Relaxed structures: amorphous Ge35Si15Se39Te11

A learned potential made each cell by melting and quenching, and set its density. DFT then relaxed only the atoms.

A cell of the glass (Ge28Se31Si12Te9), relaxed in r2SCAN-D3:
80
Lattice="13.2235 0 0 0 13.2235 0 0 0 13.2235" pbc="T T T"
Se 0.995 0.595 0.172
Se 6.28 5.023 0.386
Te 4.621 1.885 0.575
Si 6.724 7.262 0.602
Te 12.065 6.123 0.691
Se 10.67 0.402 1.022
Ge 12.459 1.947 1.06
Se 7.16 10.92 1.13
Ge 9.498 5.224 1.4
Se 8.69 7.552 1.665
Se 4.896 7.852 1.823
Se 3.676 11.177 2.296
Si 5.546 9.942 2.418
Te 2.201 3.198 3.013
Se 1.905 8.027 3.134
Se 10.223 10.508 3.231
Si 8.071 11.22 3.241
Ge 10.585 12.884 3.307
Si 13.097 2.374 3.367
Se 0.952 11.95 3.546
Ge 13.16 9.416 3.552
Se 8.307 0.13 3.999
Se 10.162 5.186 3.995
Ge 12.667 0.3 4.548
Se 4.667 0.407 4.462
Se 6.597 9.959 4.456
Ge 3.221 11.698 4.604
Ge 11.899 3.904 4.81
Se 4.072 5.756 5.12
Si 2.196 7.109 5.138
Si 2.503 4.118 5.293
Te 6.713 3.163 5.648
Se 0.625 5.376 5.821
Se 12.859 9.068 6.012
Si 4.849 1.633 6.368
Si 1.702 8.549 6.899
Ge 2.927 10.66 6.914
Ge 12.793 0.448 7.01
Se 2.862 2.655 7.005
Se 9.011 9.326 6.961
Ge 11.711 2.751 7.141
Se 8.85 5.807 7.12
Se 10.856 12.236 7.423
Se 5.646 7.809 7.484
Ge 7.657 11.371 7.48
Ge 7.652 3.886 7.98
Si 7.906 7.653 7.995
Ge 5.28 10.238 7.979
Ge 1.891 12.753 8.109
Se 5.461 0.423 8.197
Ge 11.787 9.845 8.602
Ge 9.692 2.651 8.724
Se 13.094 3.889 8.739
Ge 4.23 6.008 8.793
Ge 1.606 7.121 9.032
Ge 10.016 0.261 9.32
Ge 5.841 4.216 9.604
Se 12.298 7.48 10.007
Te 0.632 11.245 9.988
Ge 5.064 1.868 10.135
Se 2.687 1.55 10.323
Ge 8.244 7.918 10.315
Te 8.269 11.731 10.282
Ge 11.566 3.089 10.387
Ge 2.251 9.122 10.44
Ge 10.041 9.69 10.49
Te 4.704 10.338 10.706
Se 11.844 0.687 10.781
Se 9.084 5.804 11.152
Se 4.26 6.701 11.164
Si 7.233 4.502 11.563
Ge 6.134 8.113 11.568
Te 8.309 2.266 11.919
Ge 6.113 0.597 12.011
Si 12.457 8.091 12.201
Si 2.486 2.088 12.519
Se 1.662 4.238 12.547
Ge 12.539 3.854 12.649
Se 10.973 9.732 12.732
Te 1.571 8.612 12.935

A cell of the glass (Ge28Se31Si12Te9), relaxed in r2SCAN-D3:
80
Lattice="13.2235 0 0 0 13.2235 0 0 0 13.2235" pbc="T T T"
Se 10.65 10.478 0.143
Si 3.181 11.083 0.159
Se 9.823 5.869 0.328
Ge 3.801 7.302 0.472
Se 3.493 1.591 0.961
Si 9.496 3.748 1.145
Se 11.321 2.392 1.22
Se 5.809 6.157 1.222
Si 7.443 0.942 1.28
Ge 1.319 6.722 1.338
Ge 12.734 10.746 1.34
Se 9.101 12.858 2.063
Se 1.852 4.562 2.195
Se 3.296 11.347 2.421
Si 9.677 6.258 2.576
Si 2.577 0.324 2.667
Se 0.317 0.44 2.826
Ge 0.173 8.468 2.753
Ge 12.943 3.918 3.094
Se 6.316 1.462 3.162
Se 8.366 8.017 3.153
Se 8.914 4.239 3.316
Si 6.292 6.992 3.312
Te 11.882 6.537 3.819
Si 8.066 0.229 4.033
Se 5.003 8.681 4.121
Se 3.215 1.251 4.62
Ge 0.861 1.986 4.727
Ge 1.906 8.814 4.685
Se 5.971 5.441 4.963
Se 7.42 11.611 5.161
Ge 11.855 11.032 5.425
Te 9.683 1.321 5.588
Se 2.333 6.518 5.634
Si 4.521 7.056 5.75
Te 12.988 0.395 6.704
Te 9.123 8.726 6.717
Te 0.124 9.231 6.662
Se 5.971 1.9 6.923
Ge 1.738 11.501 6.857
Ge 8.682 12.564 7.006
Se 8.792 4.73 7.292
Te 4.656 10.405 7.518
Ge 10.427 10.898 7.487
Se 2.262 3.291 8.025
Se 12.409 5.404 8.023
Ge 4.836 7.843 8.086
Si 7.162 3.374 8.232
Ge 6.886 0.239 8.442
Ge 8.879 6.842 8.55
Ge 11.472 3.073 8.608
Si 0.507 1.997 8.669
Se 5.462 4.673 9
Ge 0.754 11.466 9.198
Ge 1.212 5.029 9.415
Ge 2.747 7.155 9.494
Si 11.565 11.136 9.623
Se 8.069 1.917 9.74
Ge 6.741 7.474 9.689
Ge 5.543 11.614 9.746
Ge 10.987 6.274 9.943
Ge 1.199 0.36 10.326
Ge 1.317 9.268 10.277
Te 7.778 9.924 10.368
Se 3.559 0.876 10.557
Te 11.938 8.751 10.578
Se 11.433 3.507 11.131
Ge 6.231 5.53 11.212
Ge 10.073 12.04 11.521
Se 3.745 6.03 11.57
Ge 0.666 4.063 11.806
Ge 11.34 1.221 12.204
Se 0.185 6.409 12.522
Te 6.455 12.816 12.525
Se 0.428 0.526 12.568
Se 4.67 9.496 12.601
Si 3.89 13.216 12.626
Se 1.307 9.889 12.785
Ge 7.187 10.162 13.077
Se 7.837 2.774 13.177

A cell of the glass (Ge28Se31Si12Te9), relaxed in r2SCAN-D3:
80
Lattice="13.2235 0 0 0 13.2235 0 0 0 13.2235" pbc="T T T"
Ge 1.706 6.24 0.056
Se 11.549 1.86 0.27
Ge 4.406 4.282 0.259
Se 10.104 6.159 0.394
Ge 10.81 8.512 0.489
Se 0.439 4.3 0.582
Se 0.249 8.236 0.625
Ge 5.049 1.924 0.676
Te 9.502 11.969 0.789
Ge 12.054 12.861 1.187
Se 5.024 8.148 1.437
Si 11.7 5.033 1.56
Ge 2.814 1.159 1.655
Se 8.494 3.484 1.836
Ge 3.161 6.715 2.033
Si 6.978 1.78 2.113
Si 10.728 2.984 2.182
Ge 7.745 12.843 2.573
Ge 5.899 11.051 2.769
Te 3.349 12.111 2.77
Ge 6.593 6.5 2.853
Si 0.198 8 2.942
Te 4.378 4.683 3.052
Se 8.51 9.397 3.442
Te 12.947 0.431 3.549
Si 12.328 5.997 3.566
Se 12.301 9.906 3.558
Se 2.296 8.14 3.763
Se 5.861 1.78 4.165
Se 9.193 0.145 4.446
Ge 11.512 2.543 4.493
Se 0.207 4.376 4.647
Se 10.364 6.685 4.577
Si 10.482 8.98 4.581
Se 5.728 7.299 5.052
Se 6.095 11.333 5.28
Ge 7.156 9.127 5.437
Si 7.723 1.543 5.474
Se 8.411 3.679 5.936
Ge 3.647 11.34 6.01
Te 2.823 0.926 6.246
Ge 0.604 12.382 6.216
Se 10.577 10.065 6.561
Se 12.088 0.575 7.269
Te 3.127 8.421 7.404
Ge 8.694 8.82 7.377
Se 7.308 0.814 7.587
Ge 11.635 3.848 7.674
Ge 9.148 6.35 7.715
Se 3.975 4.687 7.955
Te 11.819 6.601 8.039
Si 7.904 3.01 8.097
Ge 5.256 6.943 8.406
Se 4.672 11.742 8.446
Ge 3.508 0.668 8.746
Se 1.034 11.088 8.929
Si 3.13 10.16 9.167
Se 7.821 10.01 9.259
Si 12.812 0.93 9.384
Se 9.79 3.204 9.419
Ge 6.124 4.282 9.382
Te 0.008 3.363 9.944
Si 1.577 13.107 9.937
Ge 4.742 2.355 10.137
Ge 2.805 4.095 10.126
Se 8.682 6.416 10.225
Ge 11.25 6.288 10.732
Ge 4.237 7.4 10.704
Ge 1.956 6.412 10.796
Si 8.772 8.624 10.778
Te 11.186 12.729 10.753
Se 11.05 8.889 11.127
Se 3.566 9.675 11.306
Se 5.499 0.815 11.793
Se 1.86 12.975 12.197
Ge 9.461 0.996 12.324
Ge 5.869 7.269 12.537
Ge 13.1 11.479 12.454
Se 7.663 8.951 12.736
Se 6.649 5.101 12.958

A cell of the glass (Ge28Se32Si12Te9), relaxed in r2SCAN-D3:
81
Lattice="13.2832 0 0 0 13.2832 0 0 0 13.2832" pbc="T T T"
Si 0.875 0.951 0.004
Ge 2.681 9.644 0.141
Si 8.878 8.386 0.172
Se 6.68 4.94 0.397
Se 0.161 6.818 0.692
Ge 4.262 11.591 0.868
Ge 0.26 9.359 0.957
Se 12.793 12.807 0.999
Se 1.078 2.888 1.195
Ge 5.496 6.758 1.255
Se 6.892 8.714 1.259
Si 11.297 6.609 1.368
Ge 11.526 1.926 1.605
Ge 8.854 1.105 1.988
Te 10.491 8.949 2.029
Te 8.313 11.795 2.156
Se 10.903 4.744 2.589
Ge 2.796 5.296 2.787
Se 4.193 3.142 2.86
Se 3.438 12.494 3.005
Te 1.772 8.623 3.161
Ge 1.566 2.038 3.573
Ge 4.78 6.678 3.693
Se 11.979 1.346 4.054
Se 6.892 5.572 4.147
Ge 7.51 1.887 4.166
Ge 3.076 10.57 4.313
Si 5.804 3.59 4.473
Te 5.487 9.313 4.459
Ge 11.921 5.368 4.809
Te 1.264 4.477 4.871
Ge 8.654 12.168 5.154
Si 11.243 3.05 5.412
Te 11.718 9.63 5.374
Se 6.647 0.131 5.577
Se 8.964 3.149 5.779
Ge 9.406 8.176 5.845
Ge 0.645 8.234 6.402
Se 5.077 3.578 6.621
Ge 4.441 5.969 6.558
Ge 2.793 11.395 6.745
Se 2.297 0.448 7.021
Si 6.184 9.308 6.958
Se 8.299 10.264 6.984
Ge 10.572 13.211 7.058
Se 11.892 2.096 7.492
Si 11.942 11.091 7.503
Se 6.492 7.203 7.642
Te 12.606 6.47 7.93
Se 0.859 10.406 7.916
Si 10.374 7.692 8.078
Ge 4.541 10.491 8.303
Se 2.876 5.687 8.509
Ge 9.63 2.788 8.599
Se 8.996 0.327 9.024
Ge 10.873 9.787 9.244
Si 1.825 0.406 9.26
Ge 3.123 8.667 9.411
Se 9.352 6.306 9.551
Se 5.393 12.287 9.73
Se 1.647 2.593 9.921
Se 13.077 12.896 10.057
Se 5.674 3.857 10.258
Si 4.237 5.531 10.286
Si 3.308 12.463 10.641
Se 5.143 7.712 10.724
Ge 11.482 6.257 10.85
Se 12.313 8.702 10.949
Se 2.316 10.419 11.061
Si 0.012 1.597 11.204
Te 11.079 2.813 11.415
Ge 9.785 0.308 11.471
Se 8.594 9.612 11.601
Ge 10.832 10.708 11.604
Se 2.907 5.4 12.222
Ge 4.896 3.541 12.7
Se 3.221 0.26 12.754
Te 7.428 1.222 12.864
Ge 3.961 7.552 12.856
Se 9.704 6.265 12.979
Ge 6.816 11.704 13.176

A cell of the glass (Ge28Se31Si12Te8), relaxed in r2SCAN-D3:
79
Lattice="13.1539 0 0 0 13.1539 0 0 0 13.1539" pbc="T T T"
Te 4.295 6.666 0.405
Ge 3.793 9.409 0.472
Se 1.231 8.93 0.644
Ge 0.662 11.513 0.93
Ge 8.415 9.265 0.959
Ge 8.475 6.817 1.121
Ge 3.004 12.534 1.239
Se 6.855 3.519 1.464
Se 12.882 1.833 1.586
Si 9.787 12.333 1.559
Se 10.555 10.092 1.909
Se 10.588 6.216 2.182
Ge 6.676 5.738 2.48
Se 7.776 12.588 2.633
Ge 1.621 0.866 2.671
Ge 11.159 0.718 2.775
Ge 4.821 9.801 2.877
Ge 7.302 10.241 2.911
Ge 4.131 5.923 3.057
Te 3.45 2.734 3.236
Te 0.713 5.585 3.506
Se 4.08 12.009 3.554
Se 9.778 2.447 3.687
Ge 9.423 9.582 4.133
Ge 9.721 7.137 4.192
Se 0.028 9.322 4.251
Se 4.231 8.06 4.458
Se 7.725 5.91 4.765
Ge 0.993 0.074 4.941
Ge 5.438 1.644 4.981
Ge 11.711 12.96 4.984
Ge 2.36 4.176 5.234
Si 13.091 7.232 5.234
Ge 11.438 10.537 5.373
Si 10.247 1.612 5.774
Ge 2.754 11.608 5.756
Se 11.058 6.689 6.093
Se 5.496 3.86 6.169
Se 1.425 2.009 6.336
Ge 5.925 7.244 6.298
Ge 3.591 0.777 6.6
Se 7.028 9.481 6.685
Te 8.153 0.883 7.044
Se 11.458 3.042 6.975
Te 1.371 7.14 7.303
Si 7.056 3.125 7.667
Se 11.589 10.255 7.749
Se 8.442 4.818 8.214
Si 0.358 9.182 8.419
Se 2.083 10.68 8.618
Si 6.43 9.86 8.868
Se 5.726 12.028 9.018
Ge 3.63 1.532 9.067
Ge 10.133 3.112 9.106
Se 1.967 3.45 9.235
Si 5.795 2.732 9.608
Se 11.8 4.951 9.803
Se 4.874 8.394 9.766
Se 5.216 4.921 9.993
Se 8.396 9.539 9.997
Se 12.717 8.644 10.526
Si 3.207 9.841 10.467
Si 3.284 4.218 10.92
Ge 13.005 3.127 11.061
Ge 4.482 11.846 11.077
Si 3.03 0.618 11.246
Se 7.246 2.001 11.274
Si 1.572 8.441 11.577
Te 0.775 12.656 11.659
Te 8.043 6.095 11.805
Ge 2.201 6.085 11.987
Ge 8.087 10.661 12.081
Ge 11.093 5.57 12.158
Te 9.939 12.468 12.215
Se 3.496 2.509 12.518
Si 8.046 3.7 12.649
Se 10.272 3.248 12.926
Se 6.03 11.641 12.854
Se 0.481 4.775 12.992

A cell of the glass (Ge28Se31Si12Te9), relaxed in r2SCAN-D3:
80
Lattice="13.2235 0 0 0 13.2235 0 0 0 13.2235" pbc="T T T"
Ge 7.699 2.894 0.162
Si 10.89 9.177 0.361
Se 9.561 10.997 0.428
Se 0.594 5.553 0.499
Ge 8.136 5.628 0.906
Se 0.942 1.071 0.979
Ge 4.772 0.627 1.429
Te 13.145 9.141 1.404
Se 9.959 7.434 1.593
Ge 3.734 2.958 1.781
Se 11.104 3.824 1.888
Te 6.057 10.338 2.045
Se 3.297 7.021 2.543
Se 6.9 0.906 2.673
Si 1.516 2.58 2.663
Ge 8.654 10.765 2.697
Ge 4.521 4.918 3.141
Se 2.68 10.427 3.222
Te 12.081 12.286 3.205
Ge 4.361 12.215 3.316
Ge 9.509 13.036 3.348
Si 12.829 3.821 3.372
Ge 9.814 2.424 3.487
Te 6.985 5.834 3.521
Ge 9.717 8.681 3.778
Ge 12.197 9.62 3.797
Ge 4.557 8.907 4.02
Se 13.094 5.979 4.192
Si 2.073 6.484 4.508
Te 2.089 1.052 4.591
Si 6.729 0.648 4.945
Ge 8.144 3.811 5.007
Se 11.763 2.617 5.083
Ge 1.077 10.309 5.23
Se 3.356 4.769 5.257
Ge 12.9 0.21 5.535
Se 5.253 12.253 5.576
Se 8.85 0.178 5.693
Se 6.101 2.657 5.745
Se 2.111 8.137 6.039
Te 10.157 7.021 6.407
Ge 8.804 4.901 7.279
Se 6.471 8.575 7.295
Se 6.275 5.264 7.943
Si 8.67 8.348 7.966
Se 9.304 10.504 8.113
Ge 1.933 11.13 8.206
Ge 6.855 10.976 8.443
Se 12.934 10.164 8.473
Se 4.484 2.391 8.947
Se 12.301 1.275 8.96
Te 8.574 2.521 9.286
Se 3.254 9.304 9.489
Si 6.236 3.708 9.642
Ge 6.143 7.401 9.614
Se 8.591 7.176 9.897
Te 1.339 5.014 10.038
Ge 8.112 13.183 9.977
Si 1.937 12.266 10.343
Ge 10.774 13.092 10.286
Ge 0.959 1.176 10.444
Ge 2.804 2.814 10.596
Ge 12.08 10.888 10.57
Se 6.746 10.079 10.878
Se 4.075 12.621 11.041
Si 4.526 10.381 11.129
Se 11.173 8.805 11.345
Se 10.942 4.997 11.35
Ge 1.782 8.7 11.563
Ge 9.532 3.114 11.76
Si 6.086 4.171 12.027
Si 13.022 4.339 12.022
Se 0.746 11.237 12.042
Te 7.259 0.421 12.417
Si 13.129 1.995 12.396
Ge 2.657 6.047 12.353
Se 10.944 1.151 12.458
Ge 3.8 3.801 12.66
Se 6.22 6.389 12.753
Se 3.732 9.367 12.961
